Relaxed structures from a DFT study of a neutral As atom on Si's site in H-covered Si(001)-2×1, strained by −1.5% in its plane

They can include metastable forms and reference structures, such as a clean host or a free molecule. Learned potentials proposed many of the starting structures, and made any amorphous part.

A slab (AsH48Si223), relaxed in r2SCAN+rVV10 with the first 64 atoms held:
272
Lattice="15.1441 0 0 0 15.1441 0 0 0 32.5" pbc="T T F"
H 1.122 1.893 6
H 2.664 1.893 6
H 4.908 1.893 6
H 6.45 1.893 6
H 8.694 1.893 6
H 10.236 1.893 6
H 12.48 1.893 6
H 14.022 1.893 6
H 1.122 5.679 6
H 2.664 5.679 6
H 4.908 5.679 6
H 6.45 5.679 6
H 8.694 5.679 6
H 10.236 5.679 6
H 12.48 5.679 6
H 14.022 5.679 6
H 1.122 9.465 6
H 2.664 9.465 6
H 4.908 9.465 6
H 6.45 9.465 6
H 8.694 9.465 6
H 10.236 9.465 6
H 12.48 9.465 6
H 14.022 9.465 6
H 1.122 13.251 6
H 2.664 13.251 6
H 4.908 13.251 6
H 6.45 13.251 6
H 8.694 13.251 6
H 10.236 13.251 6
H 12.48 13.251 6
H 14.022 13.251 6
Si 0 1.893 6.98
Si 3.786 1.893 6.98
Si 7.572 1.893 6.98
Si 11.358 1.893 6.98
Si 0 5.679 6.98
Si 3.786 5.679 6.98
Si 7.572 5.679 6.98
Si 11.358 5.679 6.98
Si 0 9.465 6.98
Si 3.786 9.465 6.98
Si 7.572 9.465 6.98
Si 11.358 9.465 6.98
Si 0 13.251 6.98
Si 3.786 13.251 6.98
Si 7.572 13.251 6.98
Si 11.358 13.251 6.98
Si 0 0 8.354
Si 3.786 0 8.354
Si 7.572 0 8.354
Si 11.358 0 8.354
Si 0 3.786 8.354
Si 3.786 3.786 8.354
Si 7.572 3.786 8.354
Si 11.358 3.786 8.354
Si 0 7.572 8.354
Si 3.786 7.572 8.354
Si 7.572 7.572 8.354
Si 11.358 7.572 8.354
Si 0 11.358 8.354
Si 3.786 11.358 8.354
Si 7.572 11.358 8.354
Si 11.358 11.358 8.354
Si 1.893 0 9.723
Si 5.679 0 9.728
Si 9.465 0 9.723
Si 13.251 0 9.728
Si 1.893 3.786 9.723
Si 5.679 3.786 9.728
Si 9.465 3.786 9.723
Si 13.251 3.786 9.728
Si 1.893 7.572 9.723
Si 5.679 7.572 9.728
Si 9.465 7.572 9.723
Si 13.251 7.572 9.729
Si 1.893 11.358 9.723
Si 5.679 11.358 9.728
Si 9.465 11.358 9.723
Si 13.251 11.358 9.729
Si 1.893 1.893 11.094
Si 5.679 1.893 11.105
Si 9.465 1.893 11.095
Si 13.251 1.893 11.105
Si 1.893 5.679 11.094
Si 5.679 5.679 11.105
Si 9.465 5.679 11.095
Si 13.251 5.679 11.105
Si 1.893 9.465 11.095
Si 5.679 9.465 11.105
Si 9.465 9.465 11.095
Si 13.251 9.465 11.105
Si 1.893 13.251 11.094
Si 5.679 13.251 11.105
Si 9.465 13.251 11.094
Si 13.251 13.252 11.105
Si 0.006 1.893 12.473
Si 3.78 1.892 12.474
Si 7.578 1.893 12.474
Si 11.352 1.892 12.474
Si 0.007 5.679 12.474
Si 3.78 5.678 12.474
Si 7.578 5.679 12.473
Si 11.352 5.678 12.474
Si 0.006 9.466 12.474
Si 3.779 9.465 12.474
Si 7.578 9.466 12.473
Si 11.352 9.465 12.474
Si 0.007 13.252 12.473
Si 3.78 13.251 12.473
Si 7.578 13.252 12.473
Si 11.352 13.251 12.474
Si 0.012 0.001 13.846
Si 3.775 -0.001 13.848
Si 7.582 0 13.848
Si 11.348 0 13.848
Si 0.011 3.785 13.847
Si 3.775 3.785 13.848
Si 7.582 3.786 13.847
Si 11.348 3.785 13.848
Si 0.011 7.573 13.846
Si 3.774 7.572 13.847
Si 7.582 7.573 13.847
Si 11.348 7.571 13.847
Si 0.011 11.36 13.847
Si 3.775 11.358 13.848
Si 7.582 11.359 13.847
Si 11.348 11.358 13.847
Si 1.893 0.001 15.243
Si 5.679 0 15.201
Si 9.465 0 15.244
Si 13.253 -0.001 15.199
Si 1.893 3.785 15.244
Si 5.679 3.785 15.201
Si 9.465 3.784 15.243
Si 13.252 3.784 15.2
Si 1.892 7.573 15.243
Si 5.678 7.572 15.2
Si 9.465 7.571 15.242
Si 13.252 7.571 15.2
Si 1.892 11.36 15.243
Si 5.679 11.36 15.2
Si 9.465 11.359 15.243
Si 13.251 11.359 15.201
Si 1.894 1.892 16.629
Si 5.678 1.892 16.568
Si 9.465 1.893 16.628
Si 13.254 1.89 16.567
Si 1.891 5.679 16.626
Si 5.677 5.679 16.565
Si 9.465 5.678 16.625
Si 13.253 5.677 16.566
Si 1.892 9.467 16.626
Si 5.677 9.466 16.565
Si 9.466 9.465 16.624
Si 13.254 9.465 16.565
Si 1.892 13.253 16.628
Si 5.677 13.252 16.568
Si 9.465 13.251 16.628
Si 13.253 13.253 16.568
Si 3.818 1.893 17.974
Si 7.54 1.888 17.972
Si 11.392 1.889 17.969
Si 15.114 1.888 17.973
Si 3.816 5.68 17.969
Si 7.54 5.674 17.967
Si 11.391 5.677 17.967
Si 15.113 5.675 17.973
Si 3.816 9.47 17.969
Si 7.54 9.466 17.966
Si 11.391 9.469 17.966
Si 15.113 9.464 17.973
Si 3.816 13.257 17.972
Si 7.539 13.252 17.972
Si 11.391 13.257 17.97
Si 15.113 13.25 17.974
Si 3.829 3.789 19.346
Si 7.522 3.783 19.345
Si 11.414 3.783 19.34
Si 15.101 3.781 19.346
Si 3.823 7.576 19.34
Si 7.521 7.57 19.336
Si 11.413 7.573 19.336
Si 15.1 7.569 19.345
Si 3.828 11.363 19.345
Si 7.521 11.356 19.344
Si 11.413 11.362 19.34
Si 15.1 11.356 19.347
Si 3.831 0.003 19.352
Si 11.406 0.001 19.351
Si 7.524 15.142 19.353
Si 15.098 15.141 19.35
Si 1.892 0 20.634
Si 9.465 -0.001 20.634
Si 1.893 3.784 20.633
Si 9.47 3.764 20.613
Si 1.892 7.572 20.633
Si 9.467 7.571 20.607
Si 1.892 11.361 20.633
Si 9.467 11.376 20.613
Si 5.677 0.001 20.818
Si 5.678 3.778 20.813
Si 13.256 3.777 20.81
Si 5.674 7.574 20.798
Si 13.251 7.571 20.81
Si 5.676 11.368 20.809
Si 13.253 11.362 20.812
Si 13.251 15.142 20.816
Si 9.49 5.67 21.933
Si 9.483 9.472 21.937
Si 1.891 1.892 21.976
Si 9.468 1.89 21.981
Si 1.89 5.678 21.972
Si 1.889 9.466 21.972
Si 1.891 13.252 21.976
Si 9.466 13.251 21.978
Si 5.671 1.893 22.23
Si 13.257 1.89 22.227
Si 5.642 5.685 22.207
Si 13.268 5.675 22.212
Si 5.637 9.463 22.204
Si 13.265 9.465 22.216
Si 5.669 13.253 22.229
Si 13.256 13.25 22.228
Si 7.673 5.589 23.394
Si 7.662 9.558 23.397
Si 0.103 1.893 23.487
Si 3.678 1.889 23.487
Si 7.669 1.89 23.48
Si 11.263 1.881 23.484
Si 11.266 5.638 23.46
Si 0.106 5.678 23.487
Si 3.67 5.675 23.494
Si 0.104 9.469 23.488
Si 3.668 9.465 23.493
Si 11.261 9.496 23.462
Si 0.103 13.254 23.486
Si 3.678 13.252 23.487
Si 7.669 13.257 23.477
Si 11.259 13.253 23.482
As 8.283 7.571 24.591
Si 0.691 0.002 24.732
Si 3.09 -0.001 24.733
Si 8.268 0 24.735
Si 0.69 3.785 24.731
Si 3.089 3.779 24.734
Si 8.277 3.774 24.741
Si 10.672 3.77 24.736
Si 0.686 7.574 24.73
Si 3.085 7.57 24.734
Si 10.729 7.564 24.66
Si 0.691 11.363 24.732
Si 3.089 11.362 24.733
Si 8.271 11.374 24.741
Si 10.666 11.367 24.735
Si 10.666 15.139 24.734
H 7.74 7.562 26
H 0.131 0.003 26.116
H 7.705 0.001 26.118
H 0.13 3.792 26.116
H 3.651 3.783 26.118
H 7.686 3.834 26.111
H 11.232 3.8 26.119
H 0.127 7.575 26.115
H 3.646 7.569 26.118
H 11.051 7.566 26.115
H 7.68 11.322 26.112
H 11.225 11.337 26.119
H 0.131 11.359 26.116
H 3.651 11.354 26.117
H 3.651 15.142 26.117
H 11.225 15.137 26.118

A slab (AsH48Si223, net moment 0.5 μB), relaxed in r2SCAN+rVV10 with the first 64 atoms held:
272
Lattice="15.1441 0 0 0 15.1441 0 0 0 32.5" pbc="T T F"
H 1.122 1.893 6
H 2.664 1.893 6
H 4.908 1.893 6
H 6.45 1.893 6
H 8.694 1.893 6
H 10.236 1.893 6
H 12.48 1.893 6
H 14.022 1.893 6
H 1.122 5.679 6
H 2.664 5.679 6
H 4.908 5.679 6
H 6.45 5.679 6
H 8.694 5.679 6
H 10.236 5.679 6
H 12.48 5.679 6
H 14.022 5.679 6
H 1.122 9.465 6
H 2.664 9.465 6
H 4.908 9.465 6
H 6.45 9.465 6
H 8.694 9.465 6
H 10.236 9.465 6
H 12.48 9.465 6
H 14.022 9.465 6
H 1.122 13.251 6
H 2.664 13.251 6
H 4.908 13.251 6
H 6.45 13.251 6
H 8.694 13.251 6
H 10.236 13.251 6
H 12.48 13.251 6
H 14.022 13.251 6
Si 0 1.893 6.98
Si 3.786 1.893 6.98
Si 7.572 1.893 6.98
Si 11.358 1.893 6.98
Si 0 5.679 6.98
Si 3.786 5.679 6.98
Si 7.572 5.679 6.98
Si 11.358 5.679 6.98
Si 0 9.465 6.98
Si 3.786 9.465 6.98
Si 7.572 9.465 6.98
Si 11.358 9.465 6.98
Si 0 13.251 6.98
Si 3.786 13.251 6.98
Si 7.572 13.251 6.98
Si 11.358 13.251 6.98
Si 0 0 8.354
Si 3.786 0 8.354
Si 7.572 0 8.354
Si 11.358 0 8.354
Si 0 3.786 8.354
Si 3.786 3.786 8.354
Si 7.572 3.786 8.354
Si 11.358 3.786 8.354
Si 0 7.572 8.354
Si 3.786 7.572 8.354
Si 7.572 7.572 8.354
Si 11.358 7.572 8.354
Si 0 11.358 8.354
Si 3.786 11.358 8.354
Si 7.572 11.358 8.354
Si 11.358 11.358 8.354
Si 1.893 0 9.723
Si 5.679 0 9.729
Si 9.465 0 9.723
Si 13.251 0.001 9.728
Si 1.893 3.786 9.723
Si 5.679 3.786 9.729
Si 9.465 3.786 9.723
Si 13.251 3.786 9.728
Si 1.893 7.572 9.723
Si 5.679 7.572 9.729
Si 9.465 7.572 9.723
Si 13.251 7.572 9.729
Si 1.893 11.358 9.723
Si 5.679 11.358 9.728
Si 9.465 11.358 9.723
Si 13.251 11.358 9.729
Si 1.893 1.892 11.094
Si 5.679 1.892 11.105
Si 9.466 1.893 11.094
Si 13.252 1.893 11.105
Si 1.893 5.679 11.094
Si 5.679 5.679 11.105
Si 9.466 5.679 11.094
Si 13.252 5.679 11.105
Si 1.893 9.465 11.094
Si 5.679 9.465 11.105
Si 9.466 9.465 11.094
Si 13.251 9.465 11.105
Si 1.893 13.251 11.094
Si 5.679 13.251 11.105
Si 9.466 13.251 11.094
Si 13.251 13.252 11.104
Si 0.006 1.893 12.474
Si 3.78 1.891 12.474
Si 7.579 1.892 12.473
Si 11.352 1.891 12.474
Si 0.006 5.679 12.474
Si 3.78 5.678 12.474
Si 7.579 5.679 12.473
Si 11.352 5.678 12.474
Si 0.006 9.466 12.474
Si 3.78 9.465 12.473
Si 7.579 9.466 12.473
Si 11.352 9.464 12.474
Si 11.352 13.25 12.474
Si 0.005 13.252 12.472
Si 3.78 13.25 12.473
Si 7.579 13.251 12.473
Si 0.01 0 13.848
Si 7.584 -0.001 13.848
Si 11.349 -0.001 13.848
Si 0.011 3.786 13.848
Si 3.776 3.785 13.847
Si 7.584 3.786 13.847
Si 11.349 3.785 13.847
Si 0.011 7.573 13.848
Si 3.775 7.572 13.847
Si 7.583 7.572 13.847
Si 11.349 7.571 13.848
Si 0.009 11.36 13.847
Si 3.776 11.358 13.848
Si 7.584 11.358 13.848
Si 11.349 11.357 13.848
Si 3.776 15.142 13.848
Si 13.251 -0.001 15.203
Si 1.894 3.785 15.243
Si 5.68 3.784 15.199
Si 9.466 3.783 15.242
Si 13.252 3.784 15.202
Si 1.893 7.573 15.243
Si 5.68 7.573 15.199
Si 9.466 7.572 15.242
Si 13.252 7.572 15.202
Si 1.891 11.36 15.241
Si 5.68 11.359 15.2
Si 9.466 11.358 15.243
Si 13.251 11.357 15.203
Si 1.893 15.142 15.242
Si 5.681 15.142 15.2
Si 9.467 15.142 15.244
Si 1.893 1.891 16.623
Si 5.68 1.891 16.565
Si 9.469 1.891 16.626
Si 13.254 1.892 16.57
Si 1.894 5.679 16.624
Si 5.679 5.679 16.562
Si 9.469 5.678 16.623
Si 13.254 5.678 16.567
Si 1.891 9.468 16.622
Si 5.679 9.466 16.565
Si 9.467 9.465 16.626
Si 13.253 9.463 16.57
Si 9.467 13.25 16.629
Si 13.253 13.25 16.569
Si 1.893 13.251 16.626
Si 5.68 13.25 16.568
Si 3.818 1.889 17.967
Si 7.543 1.883 17.969
Si 11.391 1.89 17.975
Si 15.116 1.887 17.973
Si 3.82 5.68 17.968
Si 7.542 5.676 17.964
Si 11.391 5.679 17.971
Si 15.115 5.676 17.973
Si 3.815 9.474 17.965
Si 7.542 9.468 17.968
Si 11.389 9.468 17.974
Si 15.115 9.463 17.974
Si 7.542 13.248 17.973
Si 15.114 13.247 17.973
Si 3.818 13.253 17.971
Si 11.391 13.251 17.975
Si 3.833 0 19.348
Si 3.826 3.784 19.339
Si 7.529 3.781 19.335
Si 11.415 3.787 19.346
Si 15.103 3.782 19.346
Si 3.824 7.578 19.334
Si 7.528 7.569 19.335
Si 11.412 7.57 19.346
Si 15.103 7.569 19.347
Si 3.832 11.362 19.347
Si 15.1 11.356 19.35
Si 15.101 15.139 19.349
Si 7.527 11.355 19.35
Si 11.408 11.358 19.351
Si 7.528 15.139 19.351
Si 11.409 15.143 19.352
Si 1.897 3.782 20.633
Si 9.465 3.762 20.619
Si 1.897 7.573 20.632
Si 9.463 7.587 20.621
Si 1.895 11.359 20.631
Si 9.467 11.359 20.632
Si 1.895 15.141 20.631
Si 9.468 15.136 20.632
Si 5.68 3.76 20.791
Si 13.259 3.778 20.811
Si 5.677 7.597 20.788
Si 13.257 7.574 20.811
Si 5.678 11.363 20.81
Si 13.255 11.358 20.815
Si 5.68 15.137 20.812
Si 13.257 15.137 20.815
Si 9.535 5.673 21.93
Si 1.894 1.889 21.972
Si 9.476 1.883 21.977
Si 1.906 5.677 21.969
Si 1.895 9.466 21.972
Si 9.472 9.468 21.977
Si 1.895 13.249 21.975
Si 9.468 13.247 21.982
Si 5.608 5.682 22.142
Si 5.67 1.886 22.221
Si 13.264 1.887 22.223
Si 13.275 5.675 22.21
Si 5.667 9.47 22.219
Si 13.261 9.463 22.223
Si 5.678 13.25 22.227
Si 13.257 13.248 22.228
As 7.682 5.674 23.436
Si 0.109 1.891 23.486
Si 3.682 1.885 23.482
Si 7.67 1.878 23.467
Si 11.271 1.875 23.481
Si 0.118 5.679 23.484
Si 3.685 5.676 23.501
Si 11.285 5.67 23.484
Si 0.108 9.467 23.484
Si 3.681 9.467 23.482
Si 7.665 9.475 23.466
Si 11.267 9.469 23.482
Si 3.685 13.248 23.482
Si 7.673 13.249 23.484
Si 11.262 13.243 23.486
Si 0.107 13.251 23.484
Si 8.275 -0.001 24.734
Si 8.312 3.745 24.713
Si 0.7 3.784 24.727
Si 3.1 3.774 24.731
Si 10.697 3.774 24.721
Si 0.699 7.574 24.727
Si 3.099 7.579 24.73
Si 8.304 7.604 24.709
Si 10.689 7.568 24.716
Si 0.697 11.359 24.728
Si 3.095 11.358 24.729
Si 8.27 11.353 24.734
Si 10.668 11.353 24.733
Si 0.697 15.142 24.729
Si 3.096 15.138 24.728
Si 10.672 15.135 24.732
H 7.675 7.426 26.049
H 0.138 0.002 26.113
H 3.659 -0.001 26.111
H 7.71 0.013 26.116
H 11.228 -0.001 26.117
H 0.143 3.792 26.113
H 3.663 3.775 26.113
H 11.218 3.799 26.119
H 7.681 3.923 26.052
H 11.202 7.545 26.118
H 0.142 7.57 26.112
H 3.661 7.571 26.113
H 7.705 11.343 26.116
H 11.225 11.344 26.118
H 0.137 11.356 26.112
H 3.659 11.352 26.112

A slab (AsH48Si223, net moment 0.9 μB), relaxed in r2SCAN+rVV10 with the first 64 atoms held:
272
Lattice="15.1441 0 0 0 15.1441 0 0 0 32.5" pbc="T T F"
H 1.122 1.893 6
H 2.664 1.893 6
H 4.908 1.893 6
H 6.45 1.893 6
H 8.694 1.893 6
H 10.236 1.893 6
H 12.48 1.893 6
H 14.022 1.893 6
H 1.122 5.679 6
H 2.664 5.679 6
H 4.908 5.679 6
H 6.45 5.679 6
H 8.694 5.679 6
H 10.236 5.679 6
H 12.48 5.679 6
H 14.022 5.679 6
H 1.122 9.465 6
H 2.664 9.465 6
H 4.908 9.465 6
H 6.45 9.465 6
H 8.694 9.465 6
H 10.236 9.465 6
H 12.48 9.465 6
H 14.022 9.465 6
H 1.122 13.251 6
H 2.664 13.251 6
H 4.908 13.251 6
H 6.45 13.251 6
H 8.694 13.251 6
H 10.236 13.251 6
H 12.48 13.251 6
H 14.022 13.251 6
Si 0 1.893 6.98
Si 3.786 1.893 6.98
Si 7.572 1.893 6.98
Si 11.358 1.893 6.98
Si 0 5.679 6.98
Si 3.786 5.679 6.98
Si 7.572 5.679 6.98
Si 11.358 5.679 6.98
Si 0 9.465 6.98
Si 3.786 9.465 6.98
Si 7.572 9.465 6.98
Si 11.358 9.465 6.98
Si 0 13.251 6.98
Si 3.786 13.251 6.98
Si 7.572 13.251 6.98
Si 11.358 13.251 6.98
Si 0 0 8.354
Si 3.786 0 8.354
Si 7.572 0 8.354
Si 11.358 0 8.354
Si 0 3.786 8.354
Si 3.786 3.786 8.354
Si 7.572 3.786 8.354
Si 11.358 3.786 8.354
Si 0 7.572 8.354
Si 3.786 7.572 8.354
Si 7.572 7.572 8.354
Si 11.358 7.572 8.354
Si 0 11.358 8.354
Si 3.786 11.358 8.354
Si 7.572 11.358 8.354
Si 11.358 11.358 8.354
Si 1.893 0 9.723
Si 5.679 0 9.729
Si 9.465 0 9.723
Si 13.251 0 9.728
Si 1.893 3.786 9.723
Si 5.679 3.786 9.729
Si 9.465 3.786 9.723
Si 13.251 3.786 9.729
Si 1.893 7.572 9.723
Si 5.679 7.572 9.729
Si 9.465 7.572 9.723
Si 13.251 7.572 9.729
Si 1.893 11.358 9.723
Si 5.679 11.358 9.729
Si 9.465 11.359 9.723
Si 13.251 11.358 9.728
Si 1.893 1.893 11.094
Si 5.679 1.893 11.105
Si 9.466 1.893 11.095
Si 13.252 1.892 11.104
Si 1.893 5.679 11.094
Si 5.679 5.679 11.105
Si 9.466 5.679 11.094
Si 13.251 5.679 11.104
Si 1.893 9.465 11.095
Si 5.679 9.465 11.105
Si 9.465 9.465 11.094
Si 13.251 9.466 11.104
Si 1.893 13.251 11.095
Si 5.679 13.251 11.105
Si 9.465 13.252 11.095
Si 13.251 13.251 11.103
Si 0.006 1.892 12.474
Si 3.78 1.892 12.474
Si 7.578 1.893 12.474
Si 11.353 1.891 12.473
Si 0.006 5.68 12.473
Si 3.779 5.679 12.473
Si 7.579 5.679 12.473
Si 11.353 5.678 12.473
Si 0.005 9.467 12.473
Si 3.78 9.465 12.474
Si 7.579 9.466 12.474
Si 11.352 9.466 12.474
Si 0.005 13.252 12.472
Si 3.78 13.25 12.475
Si 7.578 13.252 12.475
Si 11.353 13.25 12.472
Si 0.01 -0.001 13.849
Si 3.775 0 13.849
Si 7.583 0.001 13.849
Si 0.01 3.786 13.847
Si 3.775 3.786 13.847
Si 7.584 3.787 13.847
Si 11.349 3.784 13.847
Si 0.009 7.574 13.847
Si 3.775 7.572 13.847
Si 7.583 7.572 13.847
Si 11.349 7.572 13.847
Si 0.009 11.36 13.847
Si 3.775 11.357 13.849
Si 7.583 11.359 13.849
Si 11.348 11.359 13.849
Si 11.349 15.142 13.847
Si 1.893 -0.001 15.244
Si 5.679 0 15.202
Si 13.251 -0.001 15.202
Si 1.892 3.786 15.241
Si 5.679 3.786 15.199
Si 9.467 3.784 15.241
Si 13.252 3.786 15.201
Si 1.891 7.574 15.241
Si 5.679 7.573 15.199
Si 9.467 7.572 15.241
Si 13.251 7.572 15.201
Si 1.891 11.36 15.242
Si 5.679 11.358 15.202
Si 9.466 11.359 15.244
Si 13.251 11.359 15.202
Si 9.467 15.142 15.242
Si 1.891 1.894 16.625
Si 5.68 1.894 16.567
Si 9.469 1.891 16.624
Si 13.251 1.892 16.567
Si 1.888 5.681 16.621
Si 5.679 5.679 16.564
Si 9.47 5.677 16.622
Si 13.251 5.679 16.566
Si 1.889 9.467 16.624
Si 5.679 9.464 16.568
Si 9.468 9.464 16.625
Si 13.251 9.466 16.567
Si 1.892 13.251 16.628
Si 5.679 13.251 16.57
Si 9.466 13.252 16.628
Si 13.251 13.251 16.569
Si 3.818 1.891 17.971
Si 7.543 1.884 17.969
Si 11.392 1.893 17.973
Si 15.112 1.891 17.973
Si 3.814 5.682 17.964
Si 7.545 5.676 17.964
Si 11.39 5.68 17.973
Si 15.112 5.678 17.973
Si 3.816 9.474 17.968
Si 7.541 9.467 17.971
Si 11.391 9.467 17.973
Si 15.111 9.465 17.973
Si 7.542 13.249 17.974
Si 15.113 13.249 17.974
Si 3.817 13.253 17.974
Si 11.39 13.253 17.974
Si 3.832 0.002 19.35
Si 11.407 0.002 19.35
Si 3.817 3.792 19.337
Si 7.545 3.785 19.334
Si 11.409 3.786 19.347
Si 15.094 3.785 19.347
Si 3.814 7.574 19.333
Si 7.541 7.566 19.337
Si 11.408 7.573 19.347
Si 15.094 7.572 19.346
Si 3.829 11.36 19.35
Si 7.527 11.356 19.35
Si 11.406 11.36 19.349
Si 15.096 11.357 19.35
Si 7.529 15.142 19.35
Si 15.097 15.142 19.348
Si 1.888 3.78 20.63
Si 9.471 3.779 20.63
Si 1.888 7.579 20.629
Si 9.47 7.578 20.631
Si 1.89 11.36 20.631
Si 9.466 11.36 20.63
Si 1.892 15.142 20.63
Si 9.468 15.142 20.631
Si 5.68 0.001 20.809
Si 13.252 0 20.815
Si 5.683 3.723 20.759
Si 13.253 3.786 20.817
Si 5.675 7.636 20.759
Si 13.251 7.572 20.817
Si 5.678 11.358 20.809
Si 13.251 11.358 20.815
Si 1.892 1.889 21.974
Si 9.468 1.889 21.976
Si 1.886 5.68 21.958
Si 9.473 5.678 21.959
Si 1.89 9.469 21.975
Si 9.466 9.469 21.974
Si 1.891 13.252 21.974
Si 9.467 13.251 21.974
Si 5.683 1.886 22.235
Si 13.252 1.893 22.224
As 5.68 5.679 22.216
Si 13.252 5.679 22.225
Si 5.677 9.473 22.235
Si 13.251 9.465 22.224
Si 5.679 13.251 22.227
Si 13.251 13.251 22.223
Si 0.103 1.893 23.482
Si 3.684 1.882 23.479
Si 7.678 1.884 23.484
Si 11.259 1.889 23.483
Si 0.109 5.68 23.482
Si 3.628 5.681 23.511
Si 7.731 5.676 23.514
Si 11.25 5.678 23.482
Si 0.1 9.469 23.483
Si 3.681 9.474 23.483
Si 7.675 9.476 23.48
Si 11.256 9.466 23.482
Si 11.258 13.249 23.481
Si 0.101 13.253 23.481
Si 3.683 13.25 23.479
Si 7.676 13.252 23.479
Si 0.693 -0.001 24.726
Si 0.703 3.785 24.723
Si 3.103 3.764 24.735
Si 8.262 3.764 24.74
Si 10.662 3.782 24.724
Si 0.698 7.576 24.724
Si 3.098 7.593 24.739
Si 8.256 7.594 24.736
Si 10.656 7.573 24.723
Si 0.691 11.362 24.726
Si 3.089 11.364 24.729
Si 8.268 11.364 24.728
Si 10.666 11.358 24.726
Si 3.091 15.138 24.728
Si 8.27 15.138 24.729
Si 10.668 15.14 24.726
H 0.135 0.005 26.111
H 3.656 -0.001 26.109
H 7.707 -0.001 26.111
H 0.155 3.796 26.112
H 3.671 3.784 26.114
H 7.695 3.784 26.12
H 11.214 3.792 26.111
H 0.147 7.565 26.111
H 3.666 7.573 26.118
H 7.69 7.575 26.116
H 11.205 7.563 26.111
H 0.132 11.36 26.111
H 3.653 11.359 26.111
H 7.703 11.358 26.11
H 11.224 11.353 26.111
H 11.227 15.142 26.111
